Relaxed structures: P63mc BeO(10-10) on Cmc21 SrBi2Ta2O9(110)

6 cells of BeO(10-10) on 1 of SrBi2Ta2O9(110), with [1-210] along [001]; the film is strained by +2.6% and −3.2% in the plane and −0.1% along its normal. The learned potential PET-MAD placed the film on the substrate, for up to three pairs of terminations. DFT then relaxed up to 6 Å on each side of the interface, with the rest of the substrate held and the rest of the film rigid, and the same atoms of each slab alone.

The interface (Be84Bi16O156Sr8Ta16), relaxed in r2SCAN+rVV10:
280
Lattice="5.518 0 0 0 12.6828 0 0 0 51.84" pbc="T T F"
O 4.888 2.201 6.817
Bi 0.32 9.381 7.151
O 5.447 12.064 7.66
O 3.933 5.927 7.817
O 0.869 7.466 7.954
Ta 0.062 1.148 8.091
Sr 3.056 3.654 8.058
O 1.656 10.076 8.55
O 0.527 4.237 8.557
O 4.484 9.497 8.695
Ta 5.47 5.964 8.797
O 1.774 1.57 8.931
O 4.438 1.563 9.526
Bi 2.668 8.486 9.603
Bi 5.435 10.914 10.122
O 1.587 6.089 10.259
O 4.462 5.836 10.46
O 2.75 12.109 10.633
Ta 2.801 1.253 10.666
O 2.883 3.492 10.712
Sr 0.026 3.424 11.055
O 1.299 9.51 11.105
O 3.99 9.579 11.213
Ta 2.802 5.403 11.52
O 1.363 1.459 11.939
O 4.122 1.345 12.163
O 2.995 7.088 12.425
Bi 5.258 7.982 12.439
Bi 2.546 10.609 12.57
O 0.152 11.62 12.608
O 1.41 4.707 12.753
O 4.169 4.671 12.918
Ta 0.073 0.667 13.344
Sr 2.792 2.714 13.82
O 1.296 9.101 13.766
O 4.055 9.077 13.872
O 0.132 2.666 14.034
Ta 0.073 4.769 14.261
O 0.152 6.647 14.331
O 1.605 0.389 14.588
Bi 2.546 7.578 14.728
O 4.364 0.338 14.819
O 1.605 4.49 15.505
Bi 5.305 9.933 15.596
O 4.364 4.439 15.736
O 2.911 10.864 15.993
Ta 2.833 0.059 16.063
O 2.891 2.162 16.29
Sr 0.034 2.114 16.504
O 1.296 8.434 16.452
O 4.055 8.41 16.558
Ta 2.833 4.161 16.98
O 1.41 0.157 17.406
O 4.169 0.12 17.571
O 2.911 5.891 17.716
Bi 5.305 6.901 17.754
Bi 2.546 9.402 17.97
O 0.152 10.413 18.008
O 1.41 3.501 18.153
O 4.169 3.464 18.318
Ta 0.073 12.143 18.744
Sr 2.792 1.507 19.22
O 1.296 7.894 19.166
O 4.055 7.87 19.272
O 0.132 1.459 19.434
Ta 0.073 3.562 19.66
O 0.152 5.44 19.731
O 1.605 11.865 19.988
Bi 2.546 6.371 20.127
O 4.364 11.813 20.219
O 1.605 3.283 20.905
Bi 5.305 8.726 20.996
O 4.364 3.232 21.135
O 2.911 9.657 21.393
Ta 2.833 11.535 21.463
O 2.891 0.955 21.69
Sr 0.034 0.907 21.903
O 1.296 7.227 21.852
O 4.055 7.203 21.958
Ta 2.833 2.954 22.38
O 1.41 11.633 22.806
Bi 5.381 5.679 23.029
O 4.189 11.624 22.967
O 2.985 4.646 23.147
Bi 2.567 8.301 23.283
O 0.276 9.257 23.376
O 1.323 2.327 23.522
O 4.092 2.112 23.782
Ta 0.018 10.954 24.238
O 1.304 6.648 24.399
O 4.203 6.844 24.459
Sr 2.788 0.168 24.747
O 0.131 0.176 24.986
Ta 0.028 2.375 25.045
O 5.326 4.191 25.017
O 4.152 10.319 25.381
Bi 2.911 5.493 25.479
O 1.457 10.545 25.637
Bi 0.161 7.891 25.927
O 1.78 2.222 26.081
O 2.321 7.539 26.552
O 4.546 2.05 26.8
Ta 2.84 10.267 27.033
O 4.881 6.326 27.09
O 3.257 12.022 27.273
Ta 2.849 2.606 27.548
O 2.752 4.391 27.757
O 4.17 9.132 27.873
Sr 0.343 12.333 27.995
Bi 3.405 7.144 28.372
O 1.658 10.051 28.511
O 1.942 1.6 28.801
Be 1.72 9.598 30.117
Be 1.81 1.139 30.33
O 4.548 12.294 30.275
O 4.511 3.776 30.393
O 1.781 8.009 30.364
O 4.507 8.001 30.425
O 1.728 12.255 30.359
O 1.767 3.801 30.479
Be 4.509 9.532 30.519
Be 4.529 1.071 30.689
Be 4.524 5.241 30.67
Be 1.76 5.266 30.655
Be 0.386 3.273 31.045
O 0.362 10.123 31.02
O 3.137 10.131 30.997
Be 3.114 11.749 30.951
O 0.392 1.667 31.105
O 3.163 1.662 31.145
Be 3.14 3.279 31.086
O 0.378 5.898 31.104
O 3.145 5.904 31.131
Be 0.412 7.539 31.054
Be 0.402 11.75 31.056
Be 3.107 7.563 31.161
Be 0.395 9.637 32.639
Be 3.121 9.662 32.637
Be 0.407 1.165 32.692
Be 3.131 1.152 32.703
O 0.375 3.789 32.712
O 3.151 3.79 32.721
Be 0.383 5.391 32.736
Be 3.143 5.388 32.747
O 0.388 8.019 32.675
O 3.135 8.035 32.705
O 0.376 12.234 32.672
O 3.148 12.226 32.656
O 1.765 1.668 33.443
O 4.528 1.661 33.438
Be 1.761 3.291 33.444
O 1.762 5.911 33.441
O 4.523 5.915 33.441
Be 1.755 7.545 33.447
Be 4.528 7.549 33.441
O 1.758 10.132 33.413
O 4.52 10.123 33.408
Be 4.517 11.745 33.426
Be 1.767 11.752 33.42
Be 4.526 3.281 33.45
Be 1.764 1.177 34.999
Be 4.523 1.177 34.999
O 1.765 3.791 35.009
O 4.524 3.791 35.009
Be 1.764 5.405 34.999
Be 4.523 5.405 34.999
O 1.765 8.018 35.009
O 4.524 8.018 35.009
Be 1.764 9.633 34.999
Be 4.523 9.633 34.999
O 1.765 12.246 35.009
O 4.524 12.246 35.009
O 0.385 1.677 35.763
O 3.144 1.677 35.763
Be 0.385 3.291 35.773
Be 3.144 3.291 35.773
O 0.385 5.904 35.763
O 3.144 5.904 35.763
Be 0.385 7.519 35.773
Be 3.144 7.519 35.773
O 0.385 10.132 35.763
O 3.144 10.132 35.763
Be 0.385 11.746 35.773
Be 3.144 11.746 35.773
Be 0.385 1.177 37.325
Be 3.144 1.177 37.325
O 0.385 3.791 37.336
O 3.144 3.791 37.336
Be 0.385 5.405 37.325
Be 3.144 5.405 37.325
O 0.385 8.018 37.336
O 3.144 8.018 37.336
Be 0.385 9.633 37.325
Be 3.144 9.633 37.325
O 0.385 12.246 37.336
O 3.144 12.246 37.336
O 1.764 1.677 38.09
O 4.524 1.677 38.09
Be 1.764 3.291 38.1
Be 4.523 3.291 38.1
O 1.764 5.904 38.09
O 4.524 5.904 38.09
Be 1.764 7.519 38.1
Be 4.523 7.519 38.1
O 1.764 10.132 38.09
O 4.524 10.132 38.09
Be 1.764 11.746 38.1
Be 4.523 11.746 38.1
Be 1.764 1.177 39.652
Be 4.523 1.177 39.652
O 1.765 3.791 39.662
O 4.524 3.791 39.662
Be 1.764 5.405 39.652
Be 4.523 5.405 39.652
O 1.765 8.018 39.662
O 4.524 8.018 39.662
Be 1.764 9.633 39.652
Be 4.523 9.633 39.652
O 1.765 12.246 39.662
O 4.524 12.246 39.662
O 0.385 1.677 40.416
O 3.144 1.677 40.416
Be 0.385 3.291 40.426
Be 3.144 3.291 40.426
O 0.385 5.904 40.416
O 3.144 5.904 40.416
Be 0.385 7.519 40.426
Be 3.144 7.519 40.426
O 0.385 10.132 40.416
O 3.144 10.132 40.416
Be 0.385 11.746 40.426
Be 3.144 11.746 40.426
Be 0.384 1.189 41.986
Be 3.143 1.189 41.986
O 0.385 3.793 41.987
O 3.144 3.793 41.987
Be 0.384 5.417 41.986
Be 3.143 5.417 41.986
O 0.385 8.021 41.987
O 3.144 8.021 41.987
Be 0.384 9.645 41.986
Be 3.143 9.645 41.986
O 0.385 12.249 41.987
O 3.144 12.249 41.987
O 1.764 1.68 42.728
O 4.523 1.68 42.728
Be 1.764 3.284 42.703
Be 4.523 3.284 42.703
O 1.764 5.908 42.728
O 4.523 5.908 42.728
Be 1.764 7.511 42.703
Be 4.523 7.511 42.703
O 1.764 10.135 42.728
O 4.523 10.135 42.728
Be 1.764 11.739 42.703
Be 4.523 11.739 42.703
O 1.763 3.795 44.323
O 4.522 3.795 44.323
O 1.763 8.022 44.323
O 4.522 8.022 44.323
O 1.763 12.25 44.323
O 4.522 12.25 44.323
Be 1.763 1.195 44.391
Be 4.522 1.195 44.391
Be 1.763 5.422 44.391
Be 4.522 5.422 44.391
Be 1.763 9.65 44.391
Be 4.522 9.65 44.391
Be 0.384 3.171 44.798
Be 3.143 3.171 44.798
Be 0.384 7.399 44.798
Be 3.143 7.399 44.798
Be 0.384 11.626 44.798
Be 3.143 11.626 44.798
O 0.383 1.693 45.023
O 3.142 1.693 45.023
O 0.383 5.92 45.023
O 3.142 5.92 45.023
O 0.383 10.148 45.023
O 3.142 10.148 45.023
